Relaxed structures from a DFT study of Ge at the Σ7 (21-30)[0001] symmetric tilt grain boundary in hcp Ru

They can include metastable forms and reference structures, such as a clean host or a free molecule. Learned potentials proposed many of the starting structures, and made any amorphous part.

A slab (GeRu107, net moment 6.9 μB), relaxed in r2SCAN with the first 16 atoms held:
108
Lattice="4.2623 7.1544 0 -4.2623 7.1544 0 0 0 36.46" pbc="T T F"
Ru 1.067 2.347 16.278
Ru 1.067 9.502 16.278
Ru -1.064 6.462 17.182
Ru 3.198 6.462 17.182
Ru 1.067 4.999 17.436
Ru 1.067 12.153 17.436
Ru -1.064 8.826 17.639
Ru 3.198 8.826 17.639
Ru 1.067 2.718 18.807
Ru -1.064 4.32 18.838
Ru 1.067 9.873 18.807
Ru -1.064 11.473 18.838
Ru -3.195 7.293 19.244
Ru 1.067 7.293 19.244
Ru -1.064 8.841 20.022
Ru 3.198 8.842 20.022
Ru -1.063 4.442 6.503
Ru -1.063 11.597 6.503
Ru 1.068 2.882 6.757
Ru 1.068 10.036 6.757
Ru -1.063 6.93 7.323
Ru 3.199 6.93 7.323
Ru -3.195 5.443 7.581
Ru 1.068 5.443 7.581
Ru -1.063 2.341 8.143
Ru -1.063 9.495 8.143
Ru -3.195 8.003 8.433
Ru 1.068 8.003 8.432
Ru -1.063 4.933 9.028
Ru -1.063 12.088 9.028
Ru 1.068 3.41 9.304
Ru 1.068 10.564 9.304
Ru -1.063 7.469 9.899
Ru 3.199 7.469 9.899
Ru -3.195 5.951 10.221
Ru 1.068 5.951 10.221
Ru -1.064 2.875 10.799
Ru -1.064 10.029 10.799
Ru -3.195 8.494 11.066
Ru 1.068 8.494 11.066
Ru -1.064 5.438 11.723
Ru 3.199 5.438 11.723
Ru 1.067 3.908 11.991
Ru 1.067 11.062 11.99
Ru -1.064 7.978 12.538
Ru 3.199 7.978 12.538
Ru -3.195 6.454 12.91
Ru 1.067 6.454 12.911
Ru -1.064 3.386 13.449
Ru -1.064 10.54 13.449
Ru 1.067 1.853 13.683
Ru 1.067 9.008 13.683
Ru -1.064 5.928 14.39
Ru 3.198 5.928 14.39
Ru 1.067 4.403 14.683
Ru 1.067 11.557 14.684
Ru -1.064 8.488 15.116
Ru 3.198 8.488 15.116
Ru -3.195 6.971 15.552
Ru 1.067 6.971 15.552
Ru -1.064 3.916 16.168
Ru -1.064 11.07 16.168
Ru 1.067 4.815 20.319
Ru 1.067 11.97 20.317
Ru -1.064 6.304 20.6
Ru 3.198 6.304 20.6
Ru 1.067 2.237 21.375
Ru 1.067 9.391 21.376
Ru -1.064 3.786 21.547
Ru -1.064 10.94 21.547
Ru -3.195 6.849 22.098
Ru 1.067 6.845 22.102
Ru -1.064 8.363 22.532
Ru 3.198 8.363 22.532
Ru 1.067 4.295 23.024
Ru 1.067 11.449 23.026
Ru -1.063 5.833 23.302
Ru 3.196 5.833 23.302
Ru -3.195 8.878 23.974
Ru 1.067 8.885 23.973
Ru -1.061 3.268 24.228
Ru -1.067 10.422 24.228
Ru -3.195 6.337 24.782
Ru 1.067 6.337 24.784
Ru -1.064 7.863 25.147
Ru 3.198 7.863 25.147
Ru 1.067 3.785 25.712
Ru 1.067 10.942 25.695
Ru -1.065 5.312 25.974
Ru -1.064 12.466 25.974
Ru -3.195 8.407 26.618
Ru 1.067 8.393 26.635
Ru -1.061 2.776 26.913
Ru -1.067 9.931 26.913
Ru -3.195 5.838 27.432
Ru 1.067 5.86 27.41
Ru -1.074 7.348 27.77
Ru 3.207 7.348 27.77
Ru 1.067 3.29 28.363
Ru 1.067 10.428 28.353
Ru -1.099 4.794 28.639
Ru -1.029 11.948 28.639
Ru -3.195 7.747 29.21
Ru 1.067 7.841 29.21
Ru -1.057 2.198 29.435
Ru -1.072 9.353 29.435
Ge 1.067 5.396 29.895
Ru -3.195 5.484 29.956

A slab (GeRu108, net moment 4.8 μB), relaxed in r2SCAN with the first 16 atoms held:
109
Lattice="4.2623 7.1544 0 -4.2623 7.1544 0 0 0 36.46" pbc="T T F"
Ru 1.067 2.347 16.278
Ru 1.067 9.502 16.278
Ru -1.064 6.462 17.182
Ru 3.198 6.462 17.182
Ru 1.067 4.999 17.436
Ru 1.067 12.153 17.436
Ru -1.064 8.826 17.639
Ru 3.198 8.826 17.639
Ru 1.067 2.718 18.807
Ru -1.064 4.32 18.838
Ru 1.067 9.873 18.807
Ru -1.064 11.473 18.838
Ru -3.195 7.293 19.244
Ru 1.067 7.293 19.244
Ru -1.064 8.841 20.022
Ru 3.198 8.842 20.022
Ge -1.064 9.032 5.735
Ru -1.064 4.44 6.494
Ru -1.064 11.592 6.488
Ru 1.055 2.9 6.739
Ru 1.079 10.055 6.739
Ru -1.064 6.951 7.234
Ru 3.198 6.922 7.312
Ru -3.184 5.449 7.572
Ru 1.056 5.449 7.572
Ru -1.064 2.338 8.146
Ru -1.064 9.511 8.206
Ru -3.202 8.001 8.438
Ru 1.074 8.001 8.438
Ru -1.064 4.914 9.03
Ru -1.064 12.081 9.015
Ru 1.064 3.405 9.308
Ru 1.07 10.559 9.308
Ru -1.064 7.465 9.886
Ru 3.198 7.469 9.893
Ru -3.189 5.945 10.212
Ru 1.061 5.944 10.212
Ru -1.064 2.878 10.796
Ru -1.064 10.037 10.815
Ru -3.195 8.489 11.06
Ru 1.066 8.489 11.06
Ru -1.064 5.438 11.722
Ru 3.198 5.44 11.722
Ru 1.069 3.911 11.997
Ru 1.065 11.065 11.997
Ru -1.064 7.977 12.535
Ru 3.198 7.978 12.534
Ru -3.196 6.454 12.91
Ru 1.068 6.454 12.91
Ru -1.064 3.384 13.448
Ru -1.064 10.54 13.453
Ru 1.067 1.852 13.683
Ru 1.067 9.007 13.683
Ru -1.064 5.927 14.389
Ru 3.198 5.927 14.39
Ru 1.066 4.401 14.68
Ru 1.068 11.555 14.679
Ru -1.064 8.486 15.115
Ru 3.198 8.488 15.116
Ru -3.195 6.969 15.55
Ru 1.067 6.97 15.55
Ru -1.064 3.916 16.168
Ru -1.064 11.072 16.169
Ru 1.067 4.814 20.316
Ru 1.067 11.969 20.316
Ru -1.064 6.302 20.596
Ru 3.198 6.302 20.596
Ru 1.067 2.235 21.374
Ru 1.067 9.39 21.374
Ru -1.064 3.785 21.547
Ru -1.064 10.939 21.547
Ru -3.195 6.845 22.091
Ru 1.067 6.845 22.091
Ru -1.064 8.362 22.53
Ru 3.198 8.362 22.531
Ru 1.067 4.296 23.026
Ru 1.067 11.45 23.026
Ru -1.064 5.835 23.304
Ru 3.198 5.835 23.304
Ru -3.195 8.877 23.977
Ru 1.067 8.877 23.977
Ru -1.064 3.266 24.227
Ru -1.064 10.42 24.227
Ru -3.195 6.338 24.779
Ru 1.067 6.338 24.779
Ru -1.064 7.86 25.15
Ru 3.198 7.86 25.15
Ru 1.067 3.783 25.695
Ru 1.067 10.938 25.695
Ru -1.064 5.309 25.961
Ru -1.064 12.463 25.961
Ru -3.195 8.409 26.614
Ru 1.067 8.409 26.614
Ru -1.064 2.784 26.908
Ru -1.064 9.939 26.908
Ru -3.195 5.826 27.438
Ru 1.067 5.825 27.438
Ru -1.064 7.34 27.794
Ru 3.198 7.34 27.794
Ru 1.067 10.441 28.35
Ru 1.067 3.287 28.35
Ru -1.064 4.813 28.643
Ru -1.064 11.967 28.642
Ru -3.195 7.731 29.193
Ru 1.067 7.731 29.194
Ru -1.064 2.219 29.443
Ru -1.064 9.374 29.443
Ru -3.195 5.5 29.959
Ru 1.067 5.501 29.959

A slab (GeRu107, net moment 3.8 μB), relaxed in r2SCAN with the first 16 atoms held:
108
Lattice="4.2623 7.1544 0 -4.2623 7.1544 0 0 0 36.46" pbc="T T F"
Ru 1.067 2.347 16.278
Ru 1.067 9.502 16.278
Ru -1.064 6.462 17.182
Ru 3.198 6.462 17.182
Ru 1.067 4.999 17.436
Ru 1.067 12.153 17.436
Ru -1.064 8.826 17.639
Ru 3.198 8.826 17.639
Ru 1.067 2.718 18.807
Ru -1.064 4.32 18.838
Ru 1.067 9.873 18.807
Ru -1.064 11.473 18.838
Ru -3.195 7.293 19.244
Ru 1.067 7.293 19.244
Ru -1.064 8.841 20.022
Ru 3.198 8.842 20.022
Ru -1.074 4.432 6.516
Ru -1.054 11.586 6.516
Ge 1.067 2.967 6.771
Ru 1.067 10.008 6.759
Ru -1.052 6.912 7.325
Ru 3.186 6.912 7.325
Ru -3.195 5.44 7.558
Ru 1.067 5.479 7.614
Ru -1.062 2.343 8.126
Ru -1.067 9.498 8.126
Ru -3.195 7.989 8.414
Ru 1.067 7.994 8.427
Ru -1.079 4.937 9.038
Ru -1.05 12.091 9.038
Ru 1.067 10.554 9.31
Ru 1.067 3.429 9.369
Ru -1.065 7.466 9.899
Ru 3.199 7.466 9.899
Ru 1.067 5.948 10.217
Ru -3.195 5.964 10.209
Ru -1.067 2.874 10.793
Ru -1.061 10.028 10.793
Ru -3.195 8.496 11.049
Ru 1.067 8.496 11.066
Ru -1.067 5.441 11.722
Ru 3.2 5.441 11.722
Ru 1.067 3.907 11.997
Ru 1.067 11.058 11.988
Ru -1.067 7.978 12.536
Ru 3.201 7.978 12.536
Ru -3.195 6.45 12.914
Ru 1.067 6.457 12.916
Ru -1.066 3.384 13.45
Ru -1.062 10.539 13.45
Ru 1.067 1.852 13.683
Ru 1.067 9.004 13.683
Ru -1.065 5.927 14.39
Ru 3.199 5.927 14.39
Ru 1.067 4.399 14.677
Ru 1.067 11.559 14.682
Ru -1.065 8.486 15.118
Ru 3.199 8.486 15.118
Ru -3.195 6.97 15.552
Ru 1.067 6.97 15.553
Ru -1.064 3.915 16.166
Ru -1.064 11.069 16.166
Ru 1.067 4.814 20.315
Ru 1.067 11.969 20.315
Ru -1.064 6.302 20.596
Ru 3.198 6.302 20.596
Ru 1.067 2.235 21.374
Ru 1.067 9.39 21.374
Ru -1.064 3.785 21.546
Ru -1.064 10.939 21.546
Ru -3.195 6.844 22.091
Ru 1.067 6.844 22.091
Ru -1.064 8.362 22.531
Ru 3.198 8.362 22.53
Ru 1.067 4.296 23.026
Ru 1.067 11.45 23.026
Ru -1.064 5.835 23.304
Ru 3.198 5.835 23.304
Ru -3.195 8.877 23.977
Ru 1.067 8.877 23.977
Ru -1.064 3.265 24.227
Ru -1.064 10.42 24.227
Ru -3.195 6.338 24.779
Ru 1.067 6.338 24.779
Ru -1.064 7.86 25.15
Ru 3.198 7.86 25.15
Ru 1.067 3.783 25.695
Ru 1.067 10.938 25.695
Ru -1.064 5.309 25.961
Ru -1.064 12.463 25.961
Ru -3.195 8.409 26.614
Ru 1.067 8.409 26.614
Ru -1.064 2.785 26.908
Ru -1.064 9.939 26.908
Ru -3.195 5.825 27.437
Ru 1.067 5.825 27.437
Ru -1.064 7.34 27.794
Ru 3.198 7.34 27.794
Ru 1.067 3.287 28.35
Ru 1.067 10.441 28.35
Ru -1.064 4.813 28.643
Ru -1.064 11.967 28.643
Ru -3.195 7.731 29.193
Ru 1.067 7.731 29.193
Ru -1.064 2.219 29.443
Ru -1.064 9.373 29.443
Ru -3.196 5.501 29.958
Ru 1.067 5.501 29.958

A slab (GeRu107, net moment 4.2 μB), relaxed in r2SCAN with the first 16 atoms held:
108
Lattice="4.2623 7.1544 0 -4.2623 7.1544 0 0 0 36.46" pbc="T T F"
Ru 1.067 2.347 16.278
Ru 1.067 9.502 16.278
Ru -1.064 6.462 17.182
Ru 3.198 6.462 17.182
Ru 1.067 4.999 17.436
Ru 1.067 12.153 17.436
Ru -1.064 8.826 17.639
Ru 3.198 8.826 17.639
Ru 1.067 2.718 18.807
Ru -1.064 4.32 18.838
Ru 1.067 9.873 18.807
Ru -1.064 11.473 18.838
Ru -3.195 7.293 19.244
Ru 1.067 7.293 19.244
Ru -1.064 8.841 20.022
Ru 3.198 8.842 20.022
Ru -1.064 4.464 6.502
Ge -1.065 11.546 6.515
Ru 1.06 2.894 6.756
Ru 1.073 10.049 6.756
Ru -1.064 6.933 7.324
Ru 3.198 6.971 7.303
Ru -3.196 5.424 7.577
Ru 1.068 5.424 7.577
Ru -1.064 2.324 8.132
Ru -1.064 9.485 8.179
Ru -3.19 8.013 8.431
Ru 1.061 8.013 8.431
Ru -1.064 4.939 9.024
Ru -1.064 12.077 9.081
Ru 1.051 3.405 9.311
Ru 1.082 10.559 9.311
Ru -1.064 7.474 9.893
Ru 3.198 7.461 9.873
Ru -3.197 5.944 10.207
Ru 1.068 5.944 10.207
Ru -1.064 2.881 10.799
Ru -1.064 10.026 10.792
Ru -3.201 8.491 11.066
Ru 1.072 8.491 11.066
Ru -1.064 5.438 11.718
Ru 3.198 5.442 11.717
Ru 1.067 3.906 11.991
Ru 1.066 11.06 11.991
Ru -1.064 7.974 12.539
Ru 3.198 7.978 12.54
Ru -3.198 6.456 12.909
Ru 1.069 6.456 12.909
Ru -1.064 3.383 13.447
Ru -1.064 10.541 13.455
Ru 1.068 1.852 13.682
Ru 1.065 9.006 13.682
Ru -1.064 5.929 14.386
Ru 3.198 5.927 14.383
Ru 1.065 4.404 14.682
Ru 1.068 11.558 14.682
Ru -1.064 8.489 15.116
Ru 3.198 8.492 15.114
Ru -3.196 6.969 15.55
Ru 1.067 6.97 15.55
Ru -1.064 3.915 16.167
Ru -1.064 11.071 16.165
Ru 1.067 4.815 20.316
Ru 1.067 11.969 20.316
Ru -1.064 6.302 20.596
Ru 3.198 6.302 20.596
Ru 1.067 2.236 21.374
Ru 1.067 9.391 21.374
Ru -1.064 3.785 21.547
Ru -1.064 10.94 21.547
Ru -3.195 6.846 22.091
Ru 1.067 6.846 22.091
Ru -1.064 8.363 22.531
Ru 3.198 8.363 22.53
Ru 1.067 4.297 23.026
Ru 1.067 11.451 23.026
Ru -1.064 5.836 23.304
Ru 3.198 5.836 23.304
Ru -3.195 8.878 23.977
Ru 1.067 8.878 23.977
Ru -1.064 3.267 24.227
Ru -1.064 10.421 24.227
Ru -3.196 6.34 24.779
Ru 1.067 6.339 24.779
Ru 3.198 7.861 25.15
Ru -1.064 7.861 25.15
Ru 1.067 3.785 25.695
Ru 1.067 10.939 25.695
Ru -1.064 5.31 25.961
Ru -1.064 12.465 25.961
Ru -3.195 8.411 26.614
Ru 1.067 8.411 26.614
Ru -1.064 2.786 26.908
Ru -1.064 9.94 26.908
Ru -3.196 5.827 27.437
Ru 1.067 5.827 27.437
Ru -1.064 7.341 27.794
Ru 3.198 7.341 27.794
Ru 1.067 3.288 28.35
Ru 1.067 10.443 28.35
Ru -1.064 4.815 28.642
Ru -1.064 11.969 28.643
Ru -3.195 7.733 29.193
Ru 1.067 7.733 29.193
Ru -1.064 2.22 29.443
Ru -1.065 9.374 29.443
Ru -3.195 5.502 29.959
Ru 1.067 5.502 29.959

A slab (GeRu107, net moment 5.7 μB), relaxed in r2SCAN with the first 16 atoms held:
108
Lattice="4.2623 7.1544 0 -4.2623 7.1544 0 0 0 36.46" pbc="T T F"
Ru 1.067 2.347 16.278
Ru 1.067 9.502 16.278
Ru -1.064 6.462 17.182
Ru 3.198 6.462 17.182
Ru 1.067 4.999 17.436
Ru 1.067 12.153 17.436
Ru -1.064 8.826 17.639
Ru 3.198 8.826 17.639
Ru 1.067 2.718 18.807
Ru -1.064 4.32 18.838
Ru 1.067 9.873 18.807
Ru -1.064 11.473 18.838
Ru -3.195 7.293 19.244
Ru 1.067 7.293 19.244
Ru -1.064 8.841 20.022
Ru 3.198 8.842 20.022
Ge 1.067 4.795 5.148
Ru -1.049 4.437 6.468
Ru -1.079 11.591 6.468
Ru 1.067 2.828 6.761
Ru 1.067 10.052 6.759
Ru -1.074 6.95 7.318
Ru 3.209 6.95 7.318
Ru -3.195 5.434 7.574
Ru 1.067 5.467 7.6
Ru -1.058 2.341 8.14
Ru -1.071 9.495 8.14
Ru -3.195 7.993 8.445
Ru 1.067 8.011 8.428
Ru -1.063 4.942 9.021
Ru -1.066 12.096 9.021
Ru 1.067 3.41 9.303
Ru 1.067 10.574 9.29
Ru -1.064 7.466 9.899
Ru 3.198 7.466 9.899
Ru -3.195 5.946 10.215
Ru 1.067 5.946 10.231
Ru -1.063 2.879 10.791
Ru -1.065 10.033 10.791
Ru -3.195 8.492 11.067
Ru 1.067 8.497 11.059
Ru -1.065 5.437 11.723
Ru 3.199 5.437 11.723
Ru 1.067 3.908 11.992
Ru 1.067 11.059 11.99
Ru -1.064 7.98 12.539
Ru 3.198 7.98 12.539
Ru -3.195 6.454 12.908
Ru 1.067 6.456 12.907
Ru -1.064 3.383 13.449
Ru -1.065 10.537 13.449
Ru 1.067 1.852 13.684
Ru 1.067 9.008 13.682
Ru -1.064 5.928 14.384
Ru 3.198 5.928 14.384
Ru 1.067 4.402 14.681
Ru 1.067 11.556 14.679
Ru -1.064 8.486 15.116
Ru 3.198 8.486 15.116
Ru -3.195 6.969 15.552
Ru 1.067 6.969 15.552
Ru -1.065 3.916 16.166
Ru -1.064 11.071 16.166
Ru 1.067 4.814 20.318
Ru 1.067 11.97 20.315
Ru -1.064 6.303 20.6
Ru 3.197 6.303 20.6
Ru 1.067 2.236 21.374
Ru 1.067 9.39 21.373
Ru -1.065 3.785 21.545
Ru -1.063 10.94 21.545
Ru -3.196 6.846 22.093
Ru 1.067 6.844 22.101
Ru -1.063 8.361 22.533
Ru 3.197 8.361 22.533
Ru 1.067 4.294 23.023
Ru 1.067 11.45 23.026
Ru -1.061 5.834 23.305
Ru 3.194 5.834 23.305
Ru -3.196 8.881 23.975
Ru 1.067 8.879 23.974
Ru -1.063 3.266 24.219
Ru -1.066 10.42 24.219
Ru -3.196 6.335 24.781
Ru 1.067 6.332 24.808
Ru -1.066 7.857 25.145
Ru 3.199 7.857 25.145
Ru 1.067 3.785 25.698
Ru 1.067 10.943 25.684
Ru -1.062 5.308 25.974
Ru -1.067 12.463 25.974
Ru -3.196 8.412 26.619
Ru 1.067 8.388 26.625
Ru -1.063 2.777 26.895
Ru -1.066 9.931 26.895
Ru -3.196 5.836 27.429
Ru 1.067 5.836 27.48
Ru -1.069 7.334 27.787
Ru 3.202 7.334 27.787
Ru 1.067 3.326 28.33
Ru 1.067 10.392 28.363
Ru -1.112 4.788 28.605
Ru -1.017 11.942 28.605
Ru -3.196 7.731 29.209
Ru 1.067 7.878 29.163
Ru -1.002 2.252 29.423
Ru -1.127 9.406 29.423
Ru -3.196 5.449 29.944
